Relaxed structures: P4/mmm Sr2Nb5O9(001) on Fm-3m NaBr(100)

5 cells of Sr2Nb5O9(001) on 5 of NaBr(100), with [1-20] along [01-3]; the film is strained by +0.6% and +0.6% in the plane and −0.2% along its normal. The learned potential PET-MAD placed the film on the substrate, for up to three pairs of terminations. DFT then relaxed up to 6 Å on each side of the interface, with the rest of the substrate held and the rest of the film rigid, and the same atoms of each slab alone.

The interface (35 Br, 35 Na, 25 Nb, 45 O and 10 Sr atoms), relaxed in r2SCAN+rVV10:
150
Lattice="4.165 8.3299 0 -8.3299 4.165 0 0 0 44.8" pbc="T T F"
Br -2.081 2.077 7.048
Br -6.246 6.242 7.048
Br -2.081 6.242 7.048
Br 2.084 6.242 7.048
Br -2.081 10.407 7.048
Na -4.162 4.162 7.178
Na 0.003 4.162 7.178
Na -4.162 8.327 7.178
Na 0.003 8.327 7.178
Na -4.162 12.492 7.178
Na -2.074 2.085 10.039
Na -6.239 6.25 10.039
Na -2.074 6.25 10.039
Na 2.091 6.25 10.039
Na -2.074 10.415 10.039
Br -4.165 4.162 10.076
Br 0 4.162 10.076
Br -4.165 8.327 10.076
Br 0 8.327 10.076
Br -4.165 12.492 10.076
Na 0 0 13.009
Br -2.083 2.083 13.009
Na -4.165 4.165 13.009
Na 0 4.165 13.009
Br -6.247 6.247 13.009
Br -2.083 6.247 13.009
Br 2.083 6.247 13.009
Na -4.165 8.33 13.009
Na 0 8.33 13.009
Br -2.083 10.412 13.009
Br 0 0 15.954
Na -2.083 2.083 15.954
Br -4.165 4.165 15.954
Br 0 4.165 15.954
Na -6.247 6.247 15.954
Na -2.083 6.247 15.954
Na 2.083 6.247 15.954
Br -4.165 8.33 15.954
Br 0 8.33 15.954
Na -2.083 10.412 15.954
Na 0 0 18.899
Br -2.083 2.083 18.899
Na -4.165 4.165 18.899
Na 0 4.165 18.899
Br -6.247 6.247 18.899
Br -2.083 6.247 18.899
Br 2.083 6.247 18.899
Na -4.165 8.33 18.899
Na 0 8.33 18.899
Br -2.083 10.412 18.899
Br -8.313 4.163 21.776
Br -4.175 4.175 21.81
Na -2.07 10.367 21.802
Na -2.07 2.098 21.9
Br -0.003 4.139 21.894
Na 2.016 6.235 21.946
Na -6.245 6.31 21.858
Br -4.152 8.332 21.927
Br 0.019 8.375 21.926
Na -2.009 6.251 21.965
Na -4.138 12.445 24.526
Na -4.29 4.19 24.598
Br -2.123 10.417 24.775
Br -6.176 6.316 24.888
Br 1.951 6.406 24.914
Na -3.987 8.255 24.939
Br -1.944 2.118 25.038
Br -2.038 6.051 24.954
Na 0.073 4.099 25.281
Na 0.084 8.647 25.294
O 0.099 3.88 27.575
O 0.227 9.172 27.6
O -5.943 4.218 27.66
O -3.007 7.368 27.735
O -4.943 10.008 27.75
Sr -0.581 0.638 27.98
Sr -3.284 4.058 27.969
Sr 0.193 6.507 27.966
Sr -5.616 7.498 27.99
Sr -2.337 9.867 27.97
O -1.906 2.356 29.252
O -1.541 5.291 29.392
O 1.885 7.77 29.413
Nb -0.246 3.626 29.501
O -4.417 5.718 29.545
O -7.314 6.109 29.475
Nb 0.588 9.426 29.536
Nb -6.065 4.462 29.586
Nb -2.746 6.977 29.618
Nb -5.218 10.277 29.648
O -3.564 11.553 29.631
O -4.777 2.76 29.65
O 1.438 4.915 29.694
O -1.071 8.154 29.742
O -3.992 8.626 29.94
O -0.332 3.589 31.447
O -6.046 4.479 31.527
O -2.728 6.795 31.546
O 0.749 9.414 31.473
O 3.06 6.266 31.567
Sr -3.146 4.045 31.836
Sr 0.198 6.535 31.815
Sr -5.604 7.354 31.803
Sr -2.317 9.861 31.782
Sr -0.646 0.674 31.851
O -1.889 2.36 33.455
O -4.803 2.776 33.453
O 1.443 4.859 33.455
O -1.471 5.275 33.453
O -4.388 5.692 33.455
O -7.302 6.108 33.453
O 1.861 7.774 33.453
O -1.056 8.191 33.455
O -3.97 8.607 33.453
O -3.555 11.523 33.455
Nb -0.221 3.609 33.607
Nb -6.052 4.442 33.607
Nb -2.72 6.941 33.607
Nb 0.612 9.44 33.607
Nb -5.219 10.273 33.607
O -0.639 0.692 35.524
O -3.138 4.024 35.524
O 0.194 6.523 35.524
O -5.637 7.356 35.524
O -2.305 9.855 35.524
Nb -1.888 2.361 35.642
Nb -4.799 2.771 35.64
Nb 1.444 4.859 35.642
Nb -1.467 5.27 35.64
Nb -4.387 5.692 35.642
Nb -7.298 6.103 35.64
Nb 1.865 7.769 35.64
Nb -1.055 8.191 35.642
Nb -3.966 8.601 35.64
Nb -3.554 11.524 35.642
Nb -0.219 3.616 37.576
Nb -6.05 4.449 37.576
Nb -2.718 6.948 37.576
Nb 0.614 9.447 37.576
Nb -5.217 10.28 37.576
O -1.89 2.362 37.695
O -4.802 2.779 37.694
O 1.442 4.861 37.695
O -1.47 5.278 37.694
O -4.389 5.694 37.695
O -7.301 6.111 37.694
O 1.862 7.777 37.694
O -1.057 8.193 37.695
O -3.969 8.61 37.694
O -3.556 11.525 37.695

The strained slab of P4/mmm Sr2Nb5O9(001) alone (25 Nb, 45 O and 10 Sr atoms), relaxed in r2SCAN+rVV10:
80
Lattice="4.165 8.3299 0 -8.3299 4.165 0 0 0 24" pbc="T T F"
O -0.446 3.838 7.036
O -5.674 4.39 7.023
O 2.881 6.405 6.98
O -2.841 6.61 7.033
O 0.704 9.664 7.036
Sr -0.803 0.615 7.29
Sr -3.06 4.028 7.301
Sr 0.286 6.355 7.291
Sr -5.401 7.136 7.271
Sr -2.038 10.011 7.282
O -7.281 6.079 8.723
O -3.878 8.648 8.694
O -0.994 8.172 8.766
O -3.497 11.521 8.791
Nb -0.149 3.567 8.925
Nb -6.016 4.44 8.947
O 1.554 4.772 8.858
Nb -2.63 6.939 8.931
Nb -5.144 10.231 8.864
O -1.822 2.332 9.036
O 1.861 7.782 9.011
Nb 0.663 9.422 8.975
O -4.775 2.771 9.072
O -1.397 5.313 9.118
O -4.365 5.716 9.123
O -5.136 10.255 10.819
O -0.086 3.571 10.868
O -6.149 4.473 10.876
O -2.694 7.117 10.863
O 0.58 9.416 10.9
Sr -3.102 4.043 11.114
Sr -0.611 0.712 11.167
Sr 0.233 6.536 11.152
Sr -5.594 7.373 11.167
Sr -2.266 9.882 11.182
O -1.861 2.385 12.803
O -4.774 2.801 12.802
O 1.471 4.884 12.803
O -1.442 5.3 12.802
O -4.36 5.717 12.803
O -7.273 6.133 12.802
O 1.89 7.799 12.802
O -1.028 8.216 12.803
O -3.941 8.632 12.802
O -3.527 11.548 12.803
Nb -0.193 3.634 12.956
Nb -6.024 4.467 12.956
Nb -2.692 6.966 12.956
Nb 0.64 9.465 12.956
Nb -5.191 10.298 12.956
O -0.611 0.717 14.873
O -3.11 4.049 14.873
O 0.223 6.548 14.873
O -5.609 7.381 14.873
O -2.276 9.88 14.873
Nb -1.86 2.385 14.991
Nb -4.77 2.796 14.989
Nb 1.472 4.884 14.991
Nb -1.438 5.295 14.989
Nb -4.359 5.717 14.991
Nb -7.269 6.128 14.989
Nb 1.894 7.793 14.989
Nb -1.027 8.216 14.991
Nb -3.937 8.626 14.989
Nb -3.526 11.548 14.991
Nb -0.19 3.641 16.925
Nb -6.021 4.474 16.925
Nb -2.689 6.973 16.925
Nb 0.643 9.472 16.925
Nb -5.188 10.305 16.925
O -1.861 2.387 17.043
O -4.773 2.804 17.043
O 1.471 4.886 17.043
O -1.441 5.303 17.043
O -4.36 5.719 17.043
O -7.272 6.136 17.043
O 1.891 7.802 17.043
O -1.028 8.218 17.043
O -3.94 8.635 17.043
O -3.527 11.55 17.043

The interface (35 Br, 35 Na, 25 Nb, 45 O and 10 Sr atoms), relaxed in r2SCAN+rVV10:
150
Lattice="4.165 8.3299 0 -8.3299 4.165 0 0 0 44.8" pbc="T T F"
Br -2.081 2.077 7.096
Br -6.246 6.242 7.096
Br -2.081 6.242 7.096
Br 2.084 6.242 7.096
Br -2.081 10.407 7.096
Na -4.162 4.162 7.226
Na 0.003 4.162 7.226
Na -4.162 8.327 7.226
Na 0.003 8.327 7.226
Na -4.162 12.492 7.226
Na -2.074 2.085 10.087
Br -4.165 4.162 10.124
Br 0 4.162 10.124
Na -6.239 6.25 10.087
Na -2.074 6.25 10.087
Na 2.091 6.25 10.087
Br -4.165 8.327 10.124
Br 0 8.327 10.124
Na -2.074 10.415 10.087
Br -4.165 12.492 10.124
Na 0 0 13.057
Br -2.083 2.083 13.057
Na -4.165 4.165 13.057
Na 0 4.165 13.057
Br -6.247 6.247 13.057
Br -2.083 6.247 13.057
Br 2.083 6.247 13.057
Na -4.165 8.33 13.057
Na 0 8.33 13.057
Br -2.083 10.412 13.057
Br 0 0 16.002
Na -2.083 2.083 16.002
Br -4.165 4.165 16.002
Br 0 4.165 16.002
Na -6.247 6.247 16.002
Na -2.083 6.247 16.002
Na 2.083 6.247 16.002
Br -4.165 8.33 16.002
Br 0 8.33 16.002
Na -2.083 10.412 16.002
Na 0 0 18.947
Br -2.083 2.083 18.947
Na -4.165 4.165 18.947
Na 0 4.165 18.947
Br -6.247 6.247 18.947
Br -2.083 6.247 18.947
Br 2.083 6.247 18.947
Na -4.165 8.33 18.947
Na 0 8.33 18.947
Br -2.083 10.412 18.947
Br -4.168 8.339 21.842
Na -2.086 2.092 21.917
Br -4.161 4.223 21.919
Br 0.041 4.169 21.92
Na -6.299 6.211 21.884
Na -2.038 6.213 21.882
Na 2.031 6.305 21.884
Br -0.051 8.35 21.919
Na -2.042 10.472 21.883
Br -4.177 12.46 21.919
Na -4.188 8.35 24.571
Br -2.092 2.102 24.754
Br -6.35 6.184 24.864
Br -2.001 6.179 24.864
Br 1.983 6.363 24.859
Br -2.001 10.531 24.86
Na 0.033 4.084 25.038
Na -4.063 4.236 25.023
Na 4.053 8.306 25.043
Na -0.062 8.462 25.027
O -0.8 0.432 27.595
O -0.39 3.438 27.59
O -3.396 3.847 27.591
O 0.359 9.173 27.595
Nb 0.873 1.759 27.721
O -6.264 4.222 27.672
Nb -1.719 5.113 27.718
O 2.925 5.862 27.74
O -0.016 6.308 27.672
O -2.955 6.755 27.735
O -5.818 7.164 27.736
Nb 1.687 7.502 27.723
O -2.546 9.614 27.74
Nb -0.904 10.849 27.722
Nb -4.183 8.391 27.846
Nb -0.846 0.48 29.654
O -2.098 2.142 29.724
Nb -0.438 3.395 29.65
Nb -3.348 3.804 29.65
Nb -6.262 4.223 29.711
Nb -0.017 6.306 29.71
Nb 0.405 9.22 29.654
O 1.228 4.64 29.807
O -4.597 5.468 29.806
Nb 2.89 5.906 29.768
Nb -2.921 6.705 29.764
Nb -5.862 7.131 29.765
O -1.26 7.973 29.808
Nb -2.497 9.65 29.767
O -3.765 11.31 29.809
Nb 0.804 1.721 31.716
Nb -5.004 2.561 31.717
Nb -1.68 5.044 31.715
Nb 1.645 7.567 31.717
Nb -4.183 8.388 31.739
O -0.859 0.486 31.845
O -0.443 3.382 31.842
O -3.34 3.796 31.843
O 0.412 9.232 31.845
O -6.262 4.226 31.883
O 2.901 5.902 31.915
O -0.018 6.306 31.883
O -2.931 6.713 31.912
O -5.86 7.139 31.913
O -2.506 9.637 31.914
Sr -2.087 2.151 33.566
Sr 1.245 4.65 33.566
Sr -4.586 5.483 33.566
Sr -1.254 7.982 33.566
Sr -3.753 11.314 33.566
O 0.804 1.716 33.801
O -5.027 2.549 33.801
O -1.695 5.048 33.801
O 1.637 7.547 33.801
O -4.194 8.38 33.801
O -0.853 0.475 35.754
Nb 0.819 1.731 35.753
Nb -5.012 2.564 35.753
O -0.426 3.399 35.753
O -3.352 3.807 35.754
O -6.257 4.232 35.753
Nb -1.68 5.063 35.753
O 2.905 5.898 35.753
O -0.02 6.306 35.754
O -2.925 6.731 35.753
O -5.851 7.139 35.754
Nb 1.652 7.562 35.753
Nb -4.179 8.395 35.753
O 0.407 9.23 35.753
O -2.519 9.638 35.754
Sr -2.079 2.158 37.338
Sr 1.253 4.657 37.338
Sr -4.578 5.49 37.338
Sr -1.246 7.989 37.338
Sr -3.745 11.321 37.338
O 0.787 1.699 37.694
O -5.044 2.532 37.694
O -1.712 5.031 37.694
O 1.619 7.53 37.694
O -4.212 8.363 37.694

The strained slab of P4/mmm Sr2Nb5O9(001) alone (25 Nb, 45 O and 10 Sr atoms), relaxed in r2SCAN+rVV10:
80
Lattice="4.165 8.3299 0 -8.3299 4.165 0 0 0 24" pbc="T T F"
O -0.852 0.479 7.001
O -0.435 3.394 7.001
O -3.351 3.811 7.001
O -6.266 4.227 7.001
O 2.896 5.894 7.001
O -0.019 6.31 7.001
O -2.934 6.727 7.001
O -5.85 7.143 7.001
O 0.398 9.226 7.001
O -2.518 9.642 7.001
Nb 0.814 1.728 7.098
Nb -5.017 2.562 7.098
Nb -1.685 5.061 7.098
Nb 1.647 7.56 7.099
Nb -4.184 8.393 7.098
Nb -0.851 0.48 9.044
Nb -0.436 3.395 9.044
Nb -3.35 3.812 9.044
Nb -6.267 4.229 9.044
Nb 2.897 5.893 9.044
Nb -0.019 6.31 9.044
Nb -2.935 6.727 9.044
Nb -5.849 7.143 9.044
Nb 0.397 9.226 9.044
Nb -2.518 9.642 9.044
O -2.101 2.145 9.133
O 1.23 4.644 9.134
O -4.6 5.477 9.134
O -1.268 7.976 9.134
O -3.768 11.308 9.133
Nb 0.813 1.727 11.059
Nb -5.018 2.56 11.059
Nb -1.686 5.059 11.059
Nb 1.645 7.558 11.059
Nb -4.185 8.391 11.059
O -0.854 0.478 11.215
O -0.435 3.395 11.215
O -3.353 3.81 11.215
O -6.266 4.228 11.215
O 2.897 5.894 11.215
O -0.021 6.309 11.215
O -2.934 6.727 11.215
O -5.851 7.142 11.215
O 0.398 9.226 11.215
O -2.52 9.641 11.215
Sr -2.091 2.154 12.901
Sr 1.241 4.653 12.901
Sr -4.59 5.486 12.901
Sr -1.258 7.985 12.901
Sr -3.757 11.317 12.901
O 0.801 1.718 13.136
O -5.03 2.551 13.136
O -1.698 5.05 13.136
O 1.634 7.549 13.136
O -4.197 8.382 13.136
O -0.856 0.478 15.089
Nb 0.816 1.734 15.088
Nb -5.015 2.567 15.088
O -0.429 3.402 15.088
O -3.355 3.81 15.089
O -6.261 4.235 15.088
Nb -1.683 5.066 15.088
O 2.902 5.901 15.088
O -0.023 6.309 15.089
O -2.929 6.734 15.088
O -5.854 7.142 15.089
Nb 1.649 7.565 15.088
Nb -4.182 8.398 15.088
O 0.404 9.233 15.088
O -2.522 9.641 15.089
Sr -2.082 2.161 16.673
Sr 1.25 4.66 16.673
Sr -4.581 5.493 16.673
Sr -1.249 7.992 16.673
Sr -3.748 11.324 16.673
O 0.783 1.702 17.029
O -5.048 2.535 17.029
O -1.716 5.034 17.029
O 1.616 7.533 17.029
O -4.215 8.366 17.029
